Relaxed structures: Fm-3m TbN(100) on Fd-3m Ge(111)

6 cells of TbN(100) on 5 of Ge(111), with [01-1] along [1-21]; the film is strained by −0.3% and −4.1% in the plane and +1.1% along its normal. The learned potential PET-MAD placed the film on the substrate, for up to three pairs of terminations. DFT then relaxed up to 6 Å on each side of the interface, with the rest of the substrate held and the rest of the film rigid, and the same atoms of each slab alone.

The interface (70 Ge, 5 H, 54 N and 54 Tb atoms), relaxed in r2SCAN+rVV10:
183
Lattice="0 6.9296 0 -10.002 -3.4648 0 0 0 57.6" pbc="T T F"
H -7.991 -2.309 6.76
H -9.992 1.156 6.76
H -5.991 1.156 6.76
H -1.99 1.156 6.76
H -3.99 4.621 6.76
Ge -7.993 -2.308 8.302
Ge -9.993 1.157 8.302
Ge -5.992 1.157 8.302
Ge -1.992 1.157 8.302
Ge -3.992 4.622 8.302
Ge -9.994 -1.153 9.081
Ge -5.993 -1.153 9.081
Ge -7.994 2.312 9.081
Ge -3.993 2.312 9.081
Ge -1.992 5.776 9.081
Ge -9.995 -1.154 11.526
Ge -5.994 -1.154 11.526
Ge -7.994 2.31 11.526
Ge -3.993 2.311 11.526
Ge -1.993 5.775 11.526
Ge -7.995 0 12.348
Ge -3.994 0 12.348
Ge -9.995 3.465 12.348
Ge -5.994 3.465 12.348
Ge -1.993 3.465 12.348
Ge -8.002 0 14.797
Ge -4.001 0 14.797
Ge 0 0 14.797
Ge -6.001 3.465 14.797
Ge -2 3.465 14.797
Ge -8.002 -2.31 15.614
Ge -6.001 1.155 15.614
Ge -2 1.155 15.614
Ge -4.001 4.62 15.614
Ge 0 4.62 15.614
Ge -8.002 -2.31 18.064
Ge -6.001 1.155 18.064
Ge -2 1.155 18.064
Ge -4.001 4.62 18.064
Ge 0 4.62 18.064
Ge -6.001 -1.155 18.881
Ge -8.002 2.31 18.881
Ge -4.001 2.31 18.881
Ge 0 2.31 18.881
Ge -2 5.775 18.881
Ge -6.001 -1.155 21.331
Ge -8.002 2.31 21.331
Ge -4.001 2.31 21.331
Ge 0 2.31 21.331
Ge -2 5.775 21.331
Ge -8.002 0 22.147
Ge -4.001 0 22.147
Ge 0 0 22.147
Ge -6.001 3.465 22.147
Ge -2 3.465 22.147
Ge -7.959 0.03 24.581
Ge -3.995 -0.006 24.62
Ge -6.017 3.459 24.62
Ge -2.054 3.496 24.581
Ge -0.005 6.925 24.599
Ge -0.003 4.573 25.313
Ge -8.02 -2.266 25.375
Ge -1.99 1.199 25.375
Ge -5.95 1.161 25.494
Ge -4.059 4.625 25.496
Ge -0.008 4.7 27.708
Ge -8.076 -2.253 27.815
Ge -1.943 1.212 27.815
Ge -5.971 1.305 27.981
Ge -4.045 4.771 27.983
Ge -8.065 2.383 28.615
Ge -1.946 5.849 28.615
Ge -0.006 2.435 28.835
Ge -6.218 -1.035 28.854
Ge -3.797 2.431 28.855
N -6.622 -1.008 30.78
N -3.396 2.456 30.783
N -0.009 2.464 30.799
Tb -8.324 -2.825 31.045
Tb -1.692 0.64 31.043
Tb -8.338 0.839 31.074
Tb -1.683 4.304 31.075
Tb -5.016 0.735 31.201
Tb -5.002 4.2 31.203
N -3.414 -0.975 31.338
N -6.605 2.493 31.339
N -0.007 5.933 31.318
N -8.341 -2.68 33.498
N -8.338 0.702 33.489
N -5.01 0.744 33.548
N -1.677 0.784 33.499
N -1.68 4.167 33.487
Tb -3.33 -0.99 33.603
Tb -6.688 2.473 33.603
Tb -0.008 2.468 33.593
N -5.008 4.208 33.552
Tb -0.008 5.944 33.586
Tb -6.684 -0.996 33.666
Tb -3.334 2.47 33.665
Tb -8.343 -2.723 36.063
N -6.676 -0.99 36.063
N -3.342 -0.99 36.063
Tb -8.343 0.742 36.063
Tb -5.009 0.742 36.063
Tb -1.675 0.742 36.063
N -6.676 2.475 36.063
N -3.342 2.475 36.063
N -0.008 2.475 36.063
Tb -5.009 4.207 36.063
Tb -1.675 4.207 36.063
N -0.008 5.939 36.063
N -8.343 -2.723 38.548
Tb -6.676 -0.99 38.548
Tb -3.342 -0.99 38.548
N -8.343 0.742 38.548
N -5.009 0.742 38.548
N -1.675 0.742 38.548
Tb -6.676 2.475 38.548
Tb -3.342 2.475 38.548
Tb -0.008 2.475 38.548
N -5.009 4.207 38.548
N -1.675 4.207 38.548
Tb -0.008 5.939 38.548
Tb -8.343 -2.723 41.034
N -6.676 -0.99 41.034
N -3.342 -0.99 41.034
Tb -8.343 0.742 41.034
Tb -5.009 0.742 41.034
Tb -1.675 0.742 41.034
N -6.676 2.475 41.034
N -3.342 2.475 41.034
N -0.008 2.475 41.034
Tb -5.009 4.207 41.034
Tb -1.675 4.207 41.034
N -0.008 5.939 41.034
N -8.343 -2.723 43.52
Tb -6.676 -0.99 43.52
Tb -3.342 -0.99 43.52
N -8.343 0.742 43.52
N -5.009 0.742 43.52
N -1.675 0.742 43.52
Tb -6.676 2.475 43.52
Tb -3.342 2.475 43.52
Tb -0.008 2.475 43.52
N -5.009 4.207 43.52
N -1.675 4.207 43.52
Tb -0.008 5.939 43.52
Tb -8.343 -2.723 46.006
N -6.676 -0.99 46.006
N -3.342 -0.99 46.006
Tb -8.343 0.742 46.006
Tb -5.009 0.742 46.006
Tb -1.675 0.742 46.006
N -6.676 2.475 46.006
N -3.342 2.475 46.006
N -0.008 2.475 46.006
Tb -5.009 4.207 46.006
Tb -1.675 4.207 46.006
N -0.008 5.939 46.006
N -8.347 -2.723 48.485
Tb -6.673 -0.99 48.471
Tb -3.339 -0.99 48.471
N -8.347 0.742 48.485
N -5.013 0.742 48.485
N -1.679 0.742 48.485
Tb -6.673 2.474 48.471
Tb -3.339 2.474 48.471
Tb -0.005 2.474 48.471
N -5.013 4.207 48.485
N -1.679 4.206 48.485
Tb -0.005 5.939 48.471
N -6.679 -0.993 50.831
N -3.345 -0.993 50.831
N -6.679 2.472 50.831
N -3.345 2.472 50.831
N -0.011 2.472 50.831
N -0.011 5.936 50.831
Tb -8.343 -2.725 50.878
Tb -8.343 0.74 50.878
Tb -5.009 0.74 50.878
Tb -1.675 0.74 50.878
Tb -5.009 4.205 50.878
Tb -1.675 4.205 50.878

The strained slab of Fm-3m TbN(100) alone (54 N and 54 Tb atoms), relaxed in r2SCAN+rVV10:
108
Lattice="0 6.9296 0 -10.002 -3.4648 0 0 0 33.6" pbc="T T F"
Tb -8.344 -2.704 6.923
Tb -8.344 0.761 6.923
Tb -5.01 0.761 6.923
Tb -1.676 0.761 6.923
Tb -5.01 4.225 6.923
Tb -1.676 4.226 6.923
N -6.679 -0.972 6.99
N -3.345 -0.972 6.99
N -6.679 2.493 6.99
N -3.345 2.493 6.99
N -0.011 2.493 6.99
N -0.011 5.958 6.99
N -8.345 -2.704 9.319
Tb -6.676 -0.972 9.347
Tb -3.342 -0.972 9.347
N -8.345 0.761 9.319
N -5.011 0.761 9.319
N -1.677 0.761 9.319
Tb -6.676 2.493 9.347
Tb -3.342 2.493 9.347
Tb -0.009 2.493 9.347
N -5.011 4.226 9.319
N -1.677 4.226 9.319
Tb -0.009 5.958 9.347
Tb -8.344 -2.704 11.827
N -6.677 -0.971 11.827
N -3.343 -0.971 11.827
Tb -8.344 0.761 11.827
Tb -5.01 0.761 11.827
Tb -1.676 0.761 11.827
N -6.677 2.494 11.827
N -3.343 2.494 11.827
N -0.009 2.494 11.827
Tb -5.01 4.226 11.827
Tb -1.676 4.226 11.827
N -0.009 5.958 11.827
N -8.344 -2.704 14.313
Tb -6.677 -0.971 14.313
Tb -3.343 -0.971 14.313
N -8.344 0.761 14.313
N -5.01 0.761 14.313
N -1.676 0.761 14.313
Tb -6.677 2.494 14.313
Tb -3.343 2.494 14.313
Tb -0.009 2.494 14.313
N -5.01 4.226 14.313
N -1.676 4.226 14.313
Tb -0.009 5.958 14.313
Tb -8.344 -2.704 16.799
N -6.677 -0.971 16.799
N -3.343 -0.971 16.799
Tb -8.344 0.761 16.799
Tb -5.01 0.761 16.799
Tb -1.676 0.761 16.799
N -6.677 2.494 16.799
N -3.343 2.494 16.799
N -0.009 2.494 16.799
Tb -5.01 4.226 16.799
Tb -1.676 4.226 16.799
N -0.009 5.958 16.799
N -8.344 -2.704 19.284
Tb -6.677 -0.971 19.284
Tb -3.343 -0.971 19.284
N -8.344 0.761 19.284
N -5.01 0.761 19.284
N -1.676 0.761 19.284
Tb -6.677 2.494 19.284
Tb -3.343 2.494 19.284
Tb -0.009 2.494 19.284
N -5.01 4.226 19.284
N -1.676 4.226 19.284
Tb -0.009 5.958 19.284
Tb -8.344 -2.704 21.77
N -6.677 -0.971 21.77
N -3.343 -0.971 21.77
Tb -8.344 0.761 21.77
Tb -5.01 0.761 21.77
Tb -1.676 0.761 21.77
N -6.677 2.494 21.77
N -3.343 2.494 21.77
N -0.009 2.494 21.77
Tb -5.01 4.226 21.77
Tb -1.676 4.226 21.77
N -0.009 5.958 21.77
N -8.348 -2.704 24.25
Tb -6.674 -0.971 24.235
Tb -3.34 -0.971 24.235
N -8.348 0.761 24.25
N -5.014 0.761 24.25
N -1.68 0.761 24.25
Tb -6.674 2.493 24.235
Tb -3.34 2.493 24.235
Tb -0.006 2.493 24.235
N -5.014 4.225 24.25
N -1.68 4.225 24.25
Tb -0.006 5.958 24.235
Tb -8.344 -2.706 26.642
N -6.68 -0.974 26.595
N -3.346 -0.974 26.595
Tb -8.344 0.759 26.642
Tb -5.01 0.759 26.642
Tb -1.676 0.759 26.642
N -6.68 2.49 26.595
N -3.346 2.49 26.595
N -0.012 2.49 26.595
Tb -5.01 4.224 26.642
Tb -1.676 4.224 26.642
N -0.012 5.955 26.595
